Relaxed structures: P-3m1 Ti2O(01-11) on F-43m CuCl(110)

5 cells of Ti2O(01-11) on 4 of CuCl(110), with [5-4-13] along [1-1-1]; the film is strained by +2.3% and −2.2% in the plane and +0.4% along its normal. The learned potential PET-MAD placed the film on the substrate, for up to three pairs of terminations. DFT then relaxed up to 6 Å on each side of the interface, with the rest of the substrate held and the rest of the film rigid, and the same atoms of each slab alone.

The interface (48 Cl, 48 Cu, 30 O and 60 Ti atoms), relaxed in r2SCAN+rVV10:
186
Lattice="7.5365 5.3291 0 -7.5365 5.3291 0 0 0 48" pbc="T T F"
Cl -3.757 3.621 6.832
Cl 0.012 3.621 6.832
Cl 3.78 3.621 6.832
Cl 0.012 8.95 6.832
Cu -1.87 2.866 7.898
Cu 1.899 2.866 7.898
Cu -1.87 8.195 7.898
Cu 1.899 8.195 7.898
Cu -3.753 4.483 8.87
Cu 0.015 4.483 8.87
Cu 3.783 4.483 8.87
Cu 0.015 9.812 8.87
Cl -5.646 6.169 8.973
Cl -1.877 6.169 8.973
Cl 1.891 6.169 8.973
Cl 5.659 6.169 8.973
Cu -1.888 2.542 10.439
Cu 1.88 2.542 10.439
Cu -1.888 7.871 10.439
Cu 1.88 7.871 10.439
Cl -3.769 3.783 11.005
Cl -0.001 3.783 11.005
Cl 3.767 3.783 11.005
Cl -0.001 9.112 11.005
Cu 0 0 12.693
Cl -1.884 1.332 12.693
Cl 1.884 1.332 12.693
Cu -3.768 5.329 12.693
Cu 0 5.329 12.693
Cu 3.768 5.329 12.693
Cl -1.884 6.661 12.693
Cl 1.884 6.661 12.693
Cu -1.884 2.665 14.578
Cu 1.884 2.665 14.578
Cl -3.768 3.997 14.578
Cl 0 3.997 14.578
Cl 3.768 3.997 14.578
Cu -1.884 7.994 14.578
Cu 1.884 7.994 14.578
Cl 0 9.326 14.578
Cu 0 0 16.462
Cl -1.884 1.332 16.462
Cl 1.884 1.332 16.462
Cu -3.768 5.329 16.462
Cu 0 5.329 16.462
Cu 3.768 5.329 16.462
Cl -1.884 6.661 16.462
Cl 1.884 6.661 16.462
Cu -1.884 2.665 18.346
Cu 1.884 2.665 18.346
Cl -3.768 3.997 18.346
Cl 0 3.997 18.346
Cl 3.768 3.997 18.346
Cu -1.884 7.994 18.346
Cu 1.884 7.994 18.346
Cl 0 9.326 18.346
Cu 0 0 20.23
Cl -1.884 1.332 20.23
Cl 1.884 1.332 20.23
Cu -3.768 5.329 20.23
Cu 0 5.329 20.23
Cu 3.768 5.329 20.23
Cl -1.884 6.661 20.23
Cl 1.884 6.661 20.23
Cu -1.884 2.665 22.114
Cu 1.884 2.665 22.114
Cl -3.768 3.997 22.114
Cl 0 3.997 22.114
Cl 3.768 3.997 22.114
Cu -1.884 7.994 22.114
Cu 1.884 7.994 22.114
Cl 0 9.326 22.114
Cu 0.024 0.545 23.398
Cu -3.668 5.505 23.906
Cu 3.708 5.507 23.905
Cl -1.931 1.367 23.987
Cl -5.563 6.701 23.99
Cl -1.742 6.716 24.041
Cl 1.777 6.713 24.04
Cu 0.016 5.147 24.182
Cl -3.55 3.854 25.526
Cl 3.606 3.859 25.531
Cl 0.031 9.507 25.749
Cl 0.032 3.618 25.85
Cu -1.949 8.21 25.977
Cu 2.003 8.21 25.969
Cl -4.829 6.51 27.51
Cl -1.531 6.491 27.48
Cl 1.619 6.488 27.48
Cl 4.917 6.513 27.511
Cu -3.837 4.051 27.75
Cu -1.254 3.856 27.759
Cu 1.334 3.855 27.754
Cu 3.914 4.058 27.751
Cu -6.279 4.519 27.828
Cu 6.359 4.522 27.827
Ti -1.527 8.044 29.544
Ti 1.617 8.044 29.545
Ti -2.886 2.716 29.616
Ti 2.974 2.715 29.615
Ti 0.044 2.783 29.733
Ti -4.568 5.245 29.827
Ti 4.657 5.246 29.829
Ti -1.518 5.272 29.821
Ti 1.608 5.271 29.819
O -3.037 6.696 29.912
O 0.045 6.711 29.895
O 3.126 6.696 29.914
O -1.369 1.371 29.984
O 1.458 1.37 29.983
Ti 0.044 10.51 30.042
Ti -2.987 7.014 31.917
Ti 0.045 7.039 31.885
Ti 3.077 7.013 31.918
Ti -1.46 1.684 31.984
Ti 1.55 1.684 31.984
O -4.483 5.493 32.002
O -1.463 5.514 31.968
O 1.553 5.513 31.967
O 4.572 5.493 32.002
O 0.045 0.158 32.084
Ti -2.966 4.015 32.156
Ti 0.045 4.039 32.175
Ti 3.055 4.015 32.156
Ti -1.489 9.317 32.184
Ti 1.579 9.317 32.184
Ti -1.46 5.835 34.134
Ti 1.551 5.835 34.134
Ti 0.045 0.489 34.179
Ti -4.469 5.825 34.164
Ti 4.56 5.825 34.164
O -5.98 4.338 34.29
O -2.964 4.342 34.279
O 0.045 4.346 34.286
O 3.054 4.342 34.279
O 6.071 4.338 34.29
Ti -1.462 2.852 34.448
Ti 1.552 2.852 34.448
Ti -2.97 8.181 34.448
Ti 0.045 8.181 34.448
Ti 3.059 8.181 34.448
Ti -5.984 4.673 36.41
Ti -2.969 4.673 36.41
Ti 0.046 4.673 36.41
Ti 3.06 4.673 36.41
Ti 6.075 4.673 36.41
O -4.477 3.174 36.556
O -1.462 3.174 36.556
O 1.553 3.174 36.556
O -2.969 8.503 36.556
O 0.045 8.503 36.556
Ti 0.045 1.668 36.707
Ti -4.477 6.997 36.707
Ti -1.462 6.997 36.707
Ti 1.553 6.997 36.707
Ti 4.567 6.997 36.707
Ti -4.477 3.515 38.644
Ti -1.462 3.515 38.644
Ti 1.553 3.515 38.644
Ti 4.567 3.515 38.644
Ti 0.045 8.844 38.644
O 0.045 2.037 38.779
O -4.477 7.366 38.779
O -1.462 7.366 38.779
O 1.553 7.366 38.779
O 4.567 7.366 38.779
Ti -5.983 5.869 38.973
Ti -2.968 5.869 38.973
Ti 0.046 5.869 38.973
Ti 3.061 5.869 38.973
Ti 6.075 5.869 38.973
Ti -2.973 2.222 40.833
Ti 0.042 2.222 40.833
Ti 3.057 2.222 40.833
Ti -1.465 7.551 40.833
Ti 1.549 7.551 40.833
Ti -4.475 4.689 41.115
Ti -1.461 4.689 41.115
Ti 1.554 4.689 41.115
Ti 4.569 4.689 41.115
Ti 0.047 10.018 41.115
O -5.984 6.072 41.186
O -2.969 6.072 41.186
O 0.045 6.072 41.186
O 3.06 6.072 41.186
O 6.074 6.072 41.186

The strained slab of P-3m1 Ti2O(01-11) alone (30 O and 60 Ti atoms), relaxed in r2SCAN+rVV10:
90
Lattice="7.5365 5.3291 0 -7.5365 5.3291 0 0 0 25.6" pbc="T T F"
O -1.457 1.425 7.007
O 1.558 1.425 7.007
O -2.964 6.754 7.007
O 0.05 6.754 7.007
O 3.065 6.754 7.007
Ti -2.964 2.835 7.092
Ti 0.051 2.835 7.092
Ti 3.065 2.835 7.092
Ti -1.457 8.165 7.092
Ti 1.558 8.164 7.092
Ti -7.486 5.319 7.386
Ti -4.471 5.319 7.386
Ti -1.457 5.319 7.386
Ti 1.558 5.319 7.386
Ti 4.572 5.319 7.386
Ti -1.457 1.647 9.236
Ti 1.558 1.647 9.236
Ti -2.964 6.976 9.236
Ti 0.05 6.976 9.236
Ti 3.065 6.976 9.236
O 0.05 0.163 9.434
O -4.471 5.492 9.434
O -1.457 5.492 9.434
O 1.558 5.492 9.434
O 4.572 5.492 9.434
Ti -2.964 3.988 9.577
Ti 0.05 3.988 9.577
Ti 3.065 3.988 9.577
Ti -1.457 9.317 9.577
Ti 1.558 9.317 9.577
Ti 0.051 0.503 11.513
Ti -4.471 5.832 11.513
Ti -1.457 5.832 11.513
Ti 1.558 5.832 11.513
Ti 4.572 5.832 11.513
O -5.979 4.334 11.67
O -2.964 4.334 11.67
O 0.05 4.334 11.67
O 3.065 4.334 11.67
O 6.08 4.334 11.67
Ti -1.457 2.839 11.817
Ti 1.557 2.839 11.817
Ti -2.965 8.168 11.817
Ti 0.05 8.168 11.817
Ti 3.065 8.168 11.817
Ti -5.978 4.66 13.779
Ti -2.964 4.66 13.779
Ti 0.051 4.66 13.779
Ti 3.066 4.66 13.779
Ti 6.08 4.66 13.779
O -4.471 3.161 13.925
O -1.457 3.161 13.925
O 1.558 3.161 13.925
O -2.964 8.491 13.925
O 0.05 8.491 13.925
Ti 0.05 1.655 14.076
Ti -4.472 6.984 14.076
Ti -1.457 6.984 14.076
Ti 1.558 6.984 14.076
Ti 4.572 6.984 14.076
Ti -4.471 3.502 16.013
Ti -1.457 3.502 16.013
Ti 1.558 3.502 16.013
Ti 4.572 3.502 16.013
Ti 0.051 8.831 16.013
O 0.05 2.024 16.148
O -4.471 7.353 16.148
O -1.457 7.353 16.148
O 1.558 7.354 16.148
O 4.572 7.354 16.148
Ti -5.978 5.856 16.342
Ti -2.963 5.856 16.342
Ti 0.051 5.856 16.342
Ti 3.066 5.856 16.342
Ti 6.081 5.856 16.342
Ti -2.967 2.209 18.202
Ti 0.047 2.209 18.202
Ti 3.062 2.209 18.202
Ti -1.46 7.539 18.202
Ti 1.555 7.539 18.202
Ti -4.47 4.676 18.484
Ti -1.456 4.676 18.484
Ti 1.559 4.676 18.484
Ti 4.574 4.676 18.484
Ti 0.052 10.005 18.484
O -5.979 6.059 18.555
O -2.964 6.059 18.555
O 0.051 6.059 18.555
O 3.065 6.059 18.555
O 6.08 6.059 18.555
